Relaxed structures from a DFT study of Al at the coincidence interface of Ir(111) with Ta-terminated WC-type TaN(0001)

They can include metastable forms and reference structures, such as a clean host or a free molecule. Learned potentials proposed many of the starting structures, and made any amorphous part.

A slab (AlIr96N39Ta52, net moment 1.5 μB), relaxed in r2SCAN with the first 42 atoms held:
188
Lattice="10.8748 0 0 -5.4374 9.4178 0 0 0 34.94" pbc="T T F"
N 0.794 2.904 13.614
N 3.691 3.576 13.62
N -1.304 5.081 13.62
N 1.628 5.771 13.597
N 4.528 6.481 13.614
N -0.437 7.926 13.614
N 2.497 8.654 13.62
N 2.89 0.687 13.651
N 5.841 1.395 13.658
N 8.748 2.189 13.658
N 6.608 4.309 13.658
N -3.405 7.219 13.651
N 5.399 9.405 13.651
Ta 4.644 0.145 15.103
Ta 7.623 0.894 15.105
Ta -0.446 1.777 15.103
Ta 2.394 2.377 15.102
Ta 5.282 3.017 15.105
Ta 8.292 3.983 15.105
Ta 0.354 4.648 15.075
Ta 3.237 5.228 15.075
Ta 6.123 5.971 15.103
Ta -1.693 6.804 15.102
Ta 1.293 7.435 15.075
Ta 4.184 8.131 15.102
Ta -3.809 8.91 15.086
Ir 1.628 5.771 17.238
Ir 1.616 1.017 17.322
Ir 0.355 3.316 17.318
Ir 3.124 3.526 17.295
Ir -1.064 5.597 17.295
Ir 4.391 5.895 17.318
Ir 0.139 8.101 17.318
Ir 5.751 8.137 17.322
Ir -2.483 8.158 17.322
Ir 2.824 8.189 17.295
Ir 9.727 0.962 17.374
Ir 4.289 1.16 17.374
Ir 7.18 5.771 17.374
Ir 6.96 1.103 17.509
Ir 8.442 3.304 17.509
Ir 5.795 3.487 17.509
Al 5.813 7.703 4.524
Ta 4.556 0.222 6.504
Ta 7.48 0.938 6.505
Ta -0.468 1.686 6.497
Ta 2.465 2.398 6.506
Ta 5.398 3.112 6.505
Ta 8.328 3.834 6.508
Ta 0.373 4.562 6.501
Ta 3.285 5.272 6.492
Ta 6.249 5.942 6.507
Ta -1.698 6.729 6.496
Ta 1.201 7.457 6.502
Ta 4.068 8.204 6.505
Ta -3.759 8.961 6.508
N 4.547 6.485 7.948
N 2.898 0.71 7.973
N 5.811 1.423 7.97
N 8.739 2.157 7.967
N 0.787 2.875 7.964
N 3.712 3.591 7.963
N 6.65 4.302 7.973
N -1.296 5.049 7.964
N 1.627 5.764 7.959
N -3.379 7.217 7.952
N -0.457 7.94 7.963
N 2.448 8.677 7.969
N 5.389 9.408 7.952
Ta 3.301 5.286 9.35
Ta 4.559 0.214 9.363
Ta 7.485 0.944 9.364
Ta -0.463 1.667 9.359
Ta 2.464 2.388 9.361
Ta 5.391 3.111 9.364
Ta 8.319 3.84 9.365
Ta 0.372 4.564 9.355
Ta 6.226 6.015 9.357
Ta -1.72 6.737 9.356
Ta 1.211 7.46 9.355
Ta 4.143 8.186 9.354
Ta -3.812 8.907 9.359
N 2.885 0.695 10.798
N 5.815 1.421 10.798
N 8.739 2.154 10.799
N 0.791 2.873 10.79
N 3.72 3.591 10.789
N 6.643 4.32 10.799
N -1.307 5.049 10.79
N 1.629 5.77 10.779
N 4.556 6.496 10.785
N -3.396 7.219 10.794
N -0.464 7.942 10.789
N 2.471 8.673 10.789
N 5.394 9.396 10.794
Ta 4.565 0.209 12.232
Ta 7.494 0.944 12.237
Ta -0.462 1.677 12.231
Ta 2.465 2.384 12.227
Ta 5.39 3.104 12.237
Ta 8.312 3.846 12.237
Ta 0.37 4.569 12.214
Ta 3.298 5.282 12.212
Ta 6.218 6.008 12.23
Ta -1.724 6.738 12.226
Ta 1.217 7.46 12.213
Ta 4.142 8.189 12.225
Ta -3.809 8.91 12.232
Ir 0.255 0.256 19.609
Ir 2.976 0.298 19.609
Ir 8.368 0.261 19.647
Ir 1.656 2.65 19.62
Ir 4.361 2.688 19.647
Ir -2.409 4.944 19.648
Ir 0.295 4.964 19.613
Ir 2.991 5.019 19.614
Ir -3.785 7.34 19.609
Ir -1.088 7.306 19.619
Ir 1.596 7.329 19.614
Ir 4.316 7.355 19.619
Ir 5.65 0.263 19.65
Ir -1.05 2.59 19.651
Ir 7.066 2.631 19.712
Ir 5.721 5.042 19.651
Ir 0.288 1.833 21.84
Ir 2.994 1.85 21.842
Ir -1.07 4.181 21.845
Ir 1.644 4.199 21.836
Ir 4.354 4.227 21.846
Ir -2.448 6.549 21.842
Ir 0.26 6.543 21.836
Ir 2.982 6.569 21.836
Ir 5.709 6.578 21.839
Ir -3.809 8.909 21.831
Ir -1.112 8.9 21.839
Ir 1.602 8.902 21.846
Ir 4.341 8.912 21.843
Ir 5.695 1.847 21.86
Ir 8.431 1.835 21.861
Ir 7.073 4.211 21.861
Ir 1.63 1.06 24.075
Ir 4.343 1.055 24.072
Ir 7.064 1.057 24.069
Ir 9.791 1.061 24.072
Ir 0.274 3.415 24.067
Ir 2.989 3.415 24.066
Ir 5.703 3.419 24.069
Ir 8.429 3.415 24.068
Ir -1.091 5.768 24.066
Ir 1.627 5.77 24.057
Ir 4.344 5.775 24.068
Ir 7.062 5.775 24.071
Ir -2.452 8.123 24.075
Ir 0.265 8.12 24.067
Ir 2.986 8.126 24.066
Ir 5.706 8.127 24.075
Ir 0.271 0.276 26.282
Ir 2.987 0.274 26.281
Ir 5.705 0.274 26.278
Ir 8.426 0.276 26.276
Ir -1.088 2.631 26.278
Ir 1.631 2.631 26.279
Ir 4.346 2.629 26.276
Ir 7.065 2.631 26.276
Ir -2.451 4.985 26.276
Ir 0.27 4.984 26.276
Ir 2.987 4.987 26.275
Ir 5.704 4.987 26.278
Ir -3.811 7.34 26.281
Ir -1.092 7.336 26.279
Ir 1.626 7.338 26.276
Ir 4.345 7.342 26.279
Ir 5.706 1.845 28.448
Ir 8.426 1.846 28.448
Ir -1.09 4.199 28.448
Ir 1.631 4.2 28.448
Ir 4.349 4.2 28.448
Ir 7.066 4.2 28.448
Ir 0.268 6.553 28.448
Ir 2.987 6.556 28.448
Ir 1.627 8.909 28.448
Ir 0.271 1.847 28.451
Ir 2.99 1.844 28.452
Ir -2.452 6.553 28.451
Ir 5.705 6.555 28.451
Ir -3.809 8.909 28.453
Ir -1.09 8.907 28.451
Ir 4.347 8.912 28.452

A slab (AlIr95N39Ta52, net moment 3.9 μB), relaxed in r2SCAN with the first 42 atoms held:
187
Lattice="10.8748 0 0 -5.4374 9.4178 0 0 0 34.94" pbc="T T F"
N 0.794 2.904 13.614
N 3.691 3.576 13.62
N -1.304 5.081 13.62
N 1.628 5.771 13.597
N 4.528 6.481 13.614
N -0.437 7.926 13.614
N 2.497 8.654 13.62
N 2.89 0.687 13.651
N 5.841 1.395 13.658
N 8.748 2.189 13.658
N 6.608 4.309 13.658
N -3.405 7.219 13.651
N 5.399 9.405 13.651
Ta 4.644 0.145 15.103
Ta 7.623 0.894 15.105
Ta -0.446 1.777 15.103
Ta 2.394 2.377 15.102
Ta 5.282 3.017 15.105
Ta 8.292 3.983 15.105
Ta 0.354 4.648 15.075
Ta 3.237 5.228 15.075
Ta 6.123 5.971 15.103
Ta -1.693 6.804 15.102
Ta 1.293 7.435 15.075
Ta 4.184 8.131 15.102
Ta -3.809 8.91 15.086
Ir 1.628 5.771 17.238
Ir 1.616 1.017 17.322
Ir 0.355 3.316 17.318
Ir 3.124 3.526 17.295
Ir -1.064 5.597 17.295
Ir 4.391 5.895 17.318
Ir 0.139 8.101 17.318
Ir 5.751 8.137 17.322
Ir -2.483 8.158 17.322
Ir 2.824 8.189 17.295
Ir 9.727 0.962 17.374
Ir 4.289 1.16 17.374
Ir 7.18 5.771 17.374
Ir 6.96 1.103 17.509
Ir 8.442 3.304 17.509
Ir 5.795 3.487 17.509
Ta 4.556 0.216 6.506
Ta 7.484 0.942 6.506
Ta -0.464 1.665 6.506
Ta 2.465 2.388 6.504
Ta 5.393 3.113 6.506
Ta 8.319 3.838 6.506
Ta 0.372 4.562 6.5
Ta 3.302 5.287 6.5
Ta 6.229 6.012 6.506
Ta -1.72 6.736 6.504
Ta 1.209 7.462 6.5
Ta 4.138 8.186 6.504
Ta -3.809 8.91 6.507
N 2.883 0.697 7.97
N 5.811 1.423 7.971
N 8.739 2.149 7.971
N 0.792 2.872 7.966
N 3.72 3.595 7.966
N 6.646 4.321 7.971
N -1.302 5.046 7.966
N 1.628 5.77 7.961
N 4.557 6.495 7.966
N -3.393 7.22 7.97
N -0.464 7.944 7.966
N 2.466 8.67 7.966
N 5.394 9.394 7.97
Ta 4.557 0.215 9.36
Ta 7.486 0.942 9.361
Ta -0.463 1.667 9.36
Ta 2.465 2.388 9.357
Ta 5.393 3.112 9.361
Ta 8.318 3.84 9.361
Ta 0.372 4.564 9.351
Ta 3.301 5.286 9.351
Ta 6.227 6.012 9.36
Ta -1.72 6.737 9.357
Ta 1.211 7.462 9.35
Ta 4.139 8.187 9.357
Ta -3.809 8.91 9.362
N 2.886 0.696 10.799
N 5.815 1.421 10.8
N 8.738 2.153 10.799
N 0.792 2.873 10.789
N 3.721 3.59 10.789
N 6.643 4.319 10.8
N -1.307 5.048 10.789
N 1.628 5.771 10.778
N 4.555 6.495 10.789
N -3.395 7.218 10.799
N -0.463 7.943 10.789
N 2.47 8.673 10.789
N 5.394 9.397 10.799
Ta 4.565 0.209 12.232
Ta 7.494 0.944 12.236
Ta -0.462 1.677 12.231
Ta 2.466 2.384 12.226
Ta 5.391 3.104 12.236
Ta 8.312 3.846 12.236
Ta 0.37 4.569 12.212
Ta 3.297 5.282 12.212
Ta 6.218 6.008 12.232
Ta -1.724 6.738 12.226
Ta 1.217 7.461 12.212
Ta 4.142 8.189 12.226
Ta -3.809 8.91 12.234
Ir 0.258 0.259 19.609
Ir 2.976 0.3 19.608
Ir 5.647 0.266 19.65
Ir -1.047 2.591 19.647
Ir 1.656 2.652 19.618
Ir 4.361 2.689 19.646
Ir 0.296 4.965 19.609
Ir 2.992 5.018 19.614
Ir 5.722 5.043 19.647
Ir -3.784 7.342 19.606
Ir -1.089 7.308 19.615
Ir 1.594 7.327 19.62
Ir 4.323 7.353 19.626
Ir 8.37 0.27 19.653
Ir 7.063 2.633 19.709
Ir -2.408 4.945 19.652
Ir 0.286 1.835 21.838
Ir 2.994 1.852 21.84
Ir -1.075 4.184 21.848
Ir 1.641 4.201 21.835
Ir 4.356 4.23 21.844
Ir -2.447 6.545 21.846
Ir 0.264 6.546 21.828
Ir 2.981 6.571 21.835
Ir 5.706 6.582 21.831
Ir -3.809 8.909 21.83
Ir -1.112 8.899 21.838
Ir 1.601 8.903 21.844
Ir 4.34 8.913 21.841
Ir 8.431 1.831 21.853
Ir 5.696 1.851 21.86
Ir 7.077 4.213 21.864
Ir 1.629 1.061 24.074
Ir 4.345 1.056 24.07
Ir 7.064 1.06 24.066
Ir 9.791 1.063 24.069
Ir 0.266 3.422 24.07
Ir 2.989 3.419 24.064
Ir 5.713 3.426 24.07
Ir 8.429 3.418 24.08
Ir -1.092 5.769 24.076
Ir 1.628 5.771 24.054
Ir 4.345 5.777 24.065
Ir 7.064 5.775 24.084
Ir -2.452 8.114 24.077
Ir 0.265 8.122 24.065
Ir 2.987 8.127 24.063
Ir 5.708 8.129 24.072
Ir 0.272 0.278 26.274
Ir 2.988 0.274 26.28
Ir 5.706 0.276 26.269
Ir 8.426 0.275 26.268
Ir -1.089 2.631 26.279
Ir 1.63 2.634 26.278
Ir 4.349 2.633 26.274
Ir 7.066 2.629 26.277
Al -2.449 4.985 26.296
Ir 0.274 4.989 26.277
Ir 2.988 4.988 26.268
Ir 5.704 4.99 26.279
Ir -3.812 7.343 26.282
Ir -1.088 7.338 26.28
Ir 1.63 7.342 26.268
Ir 4.344 7.346 26.27
Ir 0.27 1.845 28.445
Ir 2.991 1.847 28.447
Ir 5.706 1.842 28.444
Ir 8.425 1.858 28.44
Ir -1.11 4.212 28.417
Ir 1.635 4.204 28.442
Ir 4.345 4.205 28.443
Ir 7.084 4.213 28.417
Ir -2.452 6.533 28.421
Ir 0.259 6.55 28.439
Ir 2.988 6.555 28.438
Ir 5.714 6.552 28.442
Ir -3.814 8.914 28.448
Ir -1.086 8.912 28.444
Ir 1.624 8.913 28.438
Ir 4.35 8.915 28.443

A slab (AlIr96N39Ta52, net moment 2.4 μB), relaxed in r2SCAN with the first 42 atoms held:
188
Lattice="10.8748 0 0 -5.4374 9.4178 0 0 0 34.94" pbc="T T F"
N 0.794 2.904 13.614
N 3.691 3.576 13.62
N -1.304 5.081 13.62
N 1.628 5.771 13.597
N 4.528 6.481 13.614
N -0.437 7.926 13.614
N 2.497 8.654 13.62
N 2.89 0.687 13.651
N 5.841 1.395 13.658
N 8.748 2.189 13.658
N 6.608 4.309 13.658
N -3.405 7.219 13.651
N 5.399 9.405 13.651
Ta 4.644 0.145 15.103
Ta 7.623 0.894 15.105
Ta -0.446 1.777 15.103
Ta 2.394 2.377 15.102
Ta 5.282 3.017 15.105
Ta 8.292 3.983 15.105
Ta 0.354 4.648 15.075
Ta 3.237 5.228 15.075
Ta 6.123 5.971 15.103
Ta -1.693 6.804 15.102
Ta 1.293 7.435 15.075
Ta 4.184 8.131 15.102
Ta -3.809 8.91 15.086
Ir 1.628 5.771 17.238
Ir 1.616 1.017 17.322
Ir 0.355 3.316 17.318
Ir 3.124 3.526 17.295
Ir -1.064 5.597 17.295
Ir 4.391 5.895 17.318
Ir 0.139 8.101 17.318
Ir 5.751 8.137 17.322
Ir -2.483 8.158 17.322
Ir 2.824 8.189 17.295
Ir 9.727 0.962 17.374
Ir 4.289 1.16 17.374
Ir 7.18 5.771 17.374
Ir 6.96 1.103 17.509
Ir 8.442 3.304 17.509
Ir 5.795 3.487 17.509
Al -0.468 7.946 4.44
Ta 4.547 0.244 6.504
Ta 7.466 0.919 6.491
Ta -0.463 1.665 6.503
Ta 2.451 2.412 6.504
Ta 5.386 3.124 6.509
Ta 8.306 3.816 6.506
Ta 0.362 4.591 6.486
Ta 3.316 5.288 6.504
Ta 6.223 5.999 6.509
Ta -1.739 6.714 6.503
Ta 1.239 7.457 6.498
Ta 4.165 8.187 6.504
Ta -3.78 8.905 6.492
N 2.868 0.707 7.972
N 5.817 1.433 7.974
N 8.736 2.145 7.962
N 0.789 2.875 7.958
N 3.717 3.602 7.97
N 6.642 4.315 7.974
N -1.303 5.029 7.969
N 1.633 5.76 7.965
N 4.564 6.495 7.97
N -3.404 7.22 7.974
N -0.464 7.945 7.96
N 2.482 8.678 7.968
N 5.398 9.394 7.961
Ta 0.371 4.563 9.349
Ta 1.212 7.462 9.348
Ta 4.557 0.215 9.358
Ta 7.487 0.941 9.359
Ta -0.462 1.667 9.358
Ta 2.463 2.389 9.358
Ta 5.392 3.111 9.366
Ta 8.318 3.837 9.363
Ta 3.301 5.287 9.355
Ta 6.228 6.011 9.365
Ta -1.72 6.736 9.355
Ta 4.142 8.188 9.358
Ta -3.809 8.911 9.359
N 2.886 0.697 10.799
N 5.815 1.421 10.8
N 8.738 2.152 10.798
N 0.791 2.874 10.788
N 3.72 3.591 10.793
N 6.643 4.318 10.803
N -1.307 5.048 10.789
N 1.628 5.771 10.778
N 4.556 6.495 10.792
N -3.394 7.219 10.799
N -0.463 7.943 10.786
N 2.471 8.673 10.789
N 5.395 9.397 10.797
Ta 4.565 0.209 12.23
Ta 7.494 0.944 12.236
Ta -0.461 1.677 12.23
Ta 2.466 2.384 12.226
Ta 5.39 3.103 12.237
Ta 8.312 3.845 12.236
Ta 0.37 4.57 12.212
Ta 3.297 5.282 12.213
Ta 6.218 6.008 12.233
Ta -1.723 6.738 12.225
Ta 1.217 7.461 12.211
Ta 4.142 8.189 12.226
Ta -3.809 8.91 12.233
Ir 0.257 0.257 19.609
Ir 2.978 0.299 19.609
Ir 8.37 0.263 19.647
Ir -1.048 2.591 19.65
Ir 1.658 2.652 19.619
Ir 4.363 2.689 19.647
Ir -2.407 4.945 19.647
Ir 0.297 4.966 19.613
Ir 2.993 5.021 19.614
Ir -3.783 7.341 19.609
Ir -1.086 7.308 19.62
Ir 1.598 7.33 19.614
Ir 4.318 7.357 19.619
Ir 5.651 0.264 19.651
Ir 7.067 2.632 19.712
Ir 5.723 5.043 19.65
Ir 0.291 1.835 21.839
Ir 2.997 1.852 21.842
Ir -1.067 4.183 21.845
Ir 1.647 4.201 21.835
Ir 4.357 4.229 21.845
Ir 0.263 6.545 21.835
Ir -2.445 6.551 21.842
Ir 2.985 6.571 21.835
Ir 5.712 6.58 21.839
Ir -3.806 8.911 21.831
Ir -1.108 8.902 21.839
Ir 1.605 8.904 21.845
Ir 4.344 8.914 21.842
Ir 5.698 1.849 21.86
Ir 8.434 1.837 21.86
Ir 7.077 4.213 21.86
Ir 1.635 1.063 24.074
Ir 4.348 1.058 24.071
Ir 7.068 1.06 24.068
Ir 9.795 1.064 24.071
Ir 0.278 3.418 24.066
Ir 2.993 3.418 24.065
Ir 5.708 3.422 24.068
Ir 8.433 3.418 24.068
Ir -1.087 5.771 24.065
Ir 1.632 5.773 24.056
Ir 4.348 5.778 24.067
Ir 7.066 5.778 24.071
Ir -2.448 8.126 24.075
Ir 0.27 8.123 24.067
Ir 2.99 8.129 24.065
Ir 5.71 8.13 24.074
Ir 0.276 0.28 26.281
Ir 2.993 0.277 26.281
Ir 5.711 0.277 26.277
Ir 8.431 0.28 26.276
Ir -1.083 2.634 26.277
Ir 1.637 2.634 26.278
Ir 4.352 2.633 26.276
Ir 7.071 2.634 26.275
Ir -2.445 4.989 26.276
Ir 0.276 4.987 26.275
Ir 2.992 4.99 26.275
Ir 5.71 4.99 26.278
Ir -3.805 7.344 26.281
Ir -1.086 7.34 26.278
Ir 1.632 7.342 26.275
Ir 4.35 7.345 26.278
Ir 5.712 1.848 28.448
Ir 8.432 1.849 28.448
Ir 0.276 1.851 28.45
Ir -1.084 4.202 28.447
Ir 1.637 4.203 28.447
Ir 4.355 4.204 28.447
Ir 7.072 4.204 28.448
Ir 0.274 6.556 28.447
Ir 2.993 6.56 28.447
Ir 1.633 8.913 28.447
Ir 2.996 1.848 28.451
Ir -2.446 6.557 28.451
Ir 5.711 6.559 28.45
Ir -3.804 8.913 28.453
Ir -1.084 8.911 28.45
Ir 4.353 8.915 28.451
